Relaxed surfaces of As8InAl7 (F-43m)

Miller indices refer to the conventional cell with roughly a = 11.5 Å. A slab's termination, or an adsorbate's site, needn't be the most stable one. Unless it was free, the lattice is the bulk crystal's, which may come from another functional.

A (110) slab (21 Al, 24 As and 3 In atoms), relaxed in r2SCAN with the first 16 atoms held:
48
Lattice="8.1039 0 0 0 11.4606 0 0 0 24.5568" pbc="T T F"
As 4.052 4.236 11.222
Al 2.024 2.865 11.311
Al 6.08 2.865 11.311
As 0 4.298 11.309
Al 2.028 8.595 11.307
Al 6.076 8.595 11.307
As 4.052 10.028 11.309
As 0 9.967 11.396
Al 0 0.003 13.335
Al 4.052 0 13.335
As 2.026 1.433 13.335
As 6.078 1.433 13.335
Al 0 5.727 13.335
In 4.052 5.73 13.335
As 1.939 7.224 13.335
As 6.165 7.224 13.335
As 0 9.967 6.874
As 0 4.453 7.115
As 4.052 4.511 7.051
As 4.052 10.134 7.126
Al 2.054 3.326 7.743
Al 6.05 3.326 7.743
Al 2.025 8.926 7.708
Al 6.079 8.926 7.708
In 0 11.373 9.135
Al 0 5.693 9.242
Al 4.052 5.702 9.208
Al 4.052 11.416 9.228
As 2.107 1.459 9.278
As 5.997 1.459 9.278
As 2.024 7.117 9.325
As 6.08 7.117 9.325
As 0 4.24 15.329
As 0 9.95 15.282
As 4.052 10.009 15.348
Al 2.024 2.804 15.44
Al 6.08 2.804 15.44
Al 2.026 8.569 15.413
Al 6.078 8.569 15.413
As 4.052 4.186 15.462
Al 0 6.129 16.85
Al 4.052 0.428 16.9
Al 4.052 6.124 16.888
In 0 0.366 17.046
As 2.023 7.29 17.513
As 6.081 7.29 17.513
As 2.131 1.672 17.63
As 5.972 1.672 17.63

A (110) slab (21 Al, 24 As and 3 In atoms), relaxed in r2SCAN:
48
Lattice="8.1039 0 0 0 11.4606 0 0 0 26.5001" pbc="T T F"
As 4.052 4.498 6.926
As 0 4.44 7.025
Al 2.058 3.417 7.646
Al 6.045 3.417 7.646
As 2.023 7.192 9.011
As 6.081 7.192 9.011
As 2.103 1.43 9.118
As 6.001 1.43 9.118
Al 0 5.805 9.149
Al 4.052 5.818 9.084
In 0 0.034 9.554
Al 4.052 0.177 9.713
As 4.052 4.153 11.04
Al 2.036 8.315 11.119
Al 6.068 8.315 11.119
As 0 4.234 11.181
Al 2.015 2.821 11.273
Al 6.089 2.821 11.273
As 4.052 9.829 11.266
As 0 9.725 11.362
As 2.026 1.302 13.25
As 6.078 1.302 13.25
Al 0 5.602 13.25
In 4.052 5.553 13.25
As 1.954 7.095 13.25
As 6.15 7.095 13.25
Al 0 11.321 13.25
Al 4.052 11.319 13.25
As 0 9.725 15.138
Al 2.015 2.821 15.227
Al 6.089 2.821 15.227
As 4.052 9.829 15.234
As 0 4.234 15.319
Al 2.036 8.315 15.381
Al 6.068 8.315 15.381
As 4.052 4.153 15.46
Al 4.052 0.177 16.787
In 0 0.034 16.946
As 2.103 1.43 17.383
As 6.001 1.43 17.383
Al 0 5.805 17.351
Al 4.052 5.818 17.416
As 2.023 7.192 17.489
As 6.081 7.192 17.489
Al 2.058 3.417 18.854
Al 6.045 3.417 18.854
As 0 4.44 19.475
As 4.052 4.498 19.574

A (331) slab (28 Al, 32 As and 4 In atoms), relaxed in r2SCAN with the first 32 atoms held:
64
Lattice="8.1039 0 0 4.0519 17.662 0 0 0 23.8872" pbc="T T F"
As 1.939 7.961 9.799
As 6.165 7.961 9.799
As 8.104 16.732 9.813
As 4.052 16.693 9.912
In 4.052 6.507 10.142
Al 8.104 6.504 10.143
Al 6.08 15.338 10.14
Al 10.128 15.338 10.14
As 2.026 2.324 11.128
As 6.078 2.324 11.128
As 8.104 11.075 11.057
As 4.052 11.155 11.128
Al 4.052 0.93 11.457
Al 8.104 0.932 11.456
Al 6.076 9.761 11.459
Al 10.132 9.761 11.459
As 8.104 5.577 12.442
As 5.991 14.468 12.428
As 10.217 14.468 12.428
As 4.052 5.538 12.541
Al 2.024 4.183 12.769
Al 6.08 4.183 12.769
Al 4.052 13.011 12.772
In 8.104 13.014 12.771
As 4.052 17.582 13.687
As 4.052 0 13.757
As 2.026 8.831 13.757
As 6.078 8.831 13.757
Al 4.052 7.44 14.085
Al 8.104 7.437 14.086
Al 6.08 16.268 14.088
Al 10.128 16.268 14.088
As 2.147 1.615 6.909
As 5.957 1.615 6.909
As 8.104 10.472 6.993
As 4.052 10.443 7.068
In 8.104 0.536 7.78
Al 4.052 0.573 7.89
Al 6.101 9.523 7.92
Al 10.106 9.523 7.92
As 4.052 4.74 8.245
As 6.078 13.584 8.489
As 10.129 13.584 8.489
Al 2.156 3.301 8.736
Al 5.947 3.301 8.736
Al 8.104 12.246 8.741
As 8.104 4.515 8.757
Al 4.052 12.248 8.776
Al 4.052 2.185 14.833
Al 6.082 10.872 14.933
Al 10.126 10.872 14.933
As 1.939 3.25 15.107
As 6.165 3.25 15.107
As 4.052 12.152 15.201
As 8.104 12.027 15.492
In 8.104 1.427 15.977
Al 2.07 5.473 16.06
Al 6.034 5.473 16.06
Al 4.052 14.416 16.141
Al 8.104 14.367 16.17
As 8.104 6.706 16.443
As 4.052 6.802 16.485
As 6.089 15.618 16.509
As 10.118 15.618 16.509

A (100) slab (14 Al, 16 As and 2 In atoms), relaxed in r2SCAN:
32
Lattice="8.1039 0 0 0 8.1039 0 0 0 25.8006" pbc="T T F"
As 2.164 0.212 8.329
As 5.94 7.892 8.329
Al 5.991 2.064 8.536
Al 2.112 6.04 8.536
As 2.015 3.759 8.635
As 6.089 4.345 8.635
In 0 0 9.92
Al 4.052 0 9.959
Al 0 4.052 10.108
Al 4.052 4.052 10.09
As 4.069 1.99 11.462
As 8.1 2.067 11.548
As 0.004 6.037 11.548
As 4.035 6.114 11.462
Al 2.052 2.009 12.888
Al 6.061 2 12.913
Al 2.043 6.104 12.913
Al 6.052 6.095 12.888
As 2.062 0.017 14.339
As 1.985 4.048 14.252
As 6.119 4.056 14.252
As 6.042 8.087 14.339
Al 0 0 15.711
Al 0 4.052 15.693
Al 4.052 0 15.841
In 4.052 4.052 15.881
As 7.81 2.037 17.166
As 0.293 6.066 17.166
Al 1.988 1.94 17.264
Al 6.116 6.164 17.264
As 4.264 1.888 17.472
As 3.84 6.216 17.472

A (210) slab (28 Al, 32 As and 4 In atoms), relaxed in r2SCAN with the first 28 atoms held:
64
Lattice="11.4606 0 0 -5.7303 12.8134 0 0 0 27.1587" pbc="T T F"
As 1.494 7.02 11.575
As 4.236 0.558 11.685
As 10.028 0.64 11.657
As 7.163 7.047 11.657
Al 2.865 5.124 12.301
Al 8.595 5.127 12.295
Al 0.003 11.532 12.298
Al 5.727 11.532 12.298
As 1.433 3.203 12.939
As 4.298 9.61 12.939
As -1.494 9.693 12.911
As 7.224 3.231 13.021
Al 2.865 1.284 13.581
Al 8.595 1.279 13.578
In 0 7.688 13.579
Al 5.73 7.688 13.579
As -4.236 12.145 14.138
As -1.494 5.684 14.248
As 4.298 5.766 14.22
As 1.433 12.173 14.22
Al 0.003 3.844 14.861
Al 5.727 3.844 14.861
Al -2.865 10.249 14.863
Al 2.865 10.252 14.858
As 4.298 1.922 15.501
As 9.967 2.004 15.474
As 7.163 8.329 15.502
As 1.494 8.356 15.584
As 0.994 5.765 7.714
Al 2.069 4.01 8.913
In 4.431 12.202 8.942
As 1.132 1.836 9.011
Al 2.393 7.125 8.981
As 4.2 8.647 9.075
As -0.906 8.868 9.292
Al -0.302 6.468 9.833
Al 2.358 0.163 10.214
As 4.15 4.641 10.154
Al 5.265 6.838 10.202
As 0.872 10.526 10.168
As -1.646 4.499 10.319
As -4.467 10.856 10.282
Al -2.787 9.094 10.923
Al -0.139 2.662 11.058
Al 2.71 9.146 11.087
In 5.474 2.738 11.278
In 5.512 12.657 15.904
Al 2.854 6.241 16.112
Al -0.152 12.793 16.097
Al 8.489 6.321 16.2
As 1.481 4.303 16.808
As -1.71 11.044 16.833
Al 8.034 2.449 16.925
As 6.955 4.561 16.887
Al 5.299 8.545 16.972
As 4.156 10.736 16.998
Al -0.137 5.922 17.179
Al -0.378 9.161 17.41
Al 2.519 8.476 18.126
As 6.841 0.787 18.157
As 4.202 6.802 18.151
As -1.738 7.207 18.192
Al 2.083 11.472 18.229
As 1.031 9.695 19.44
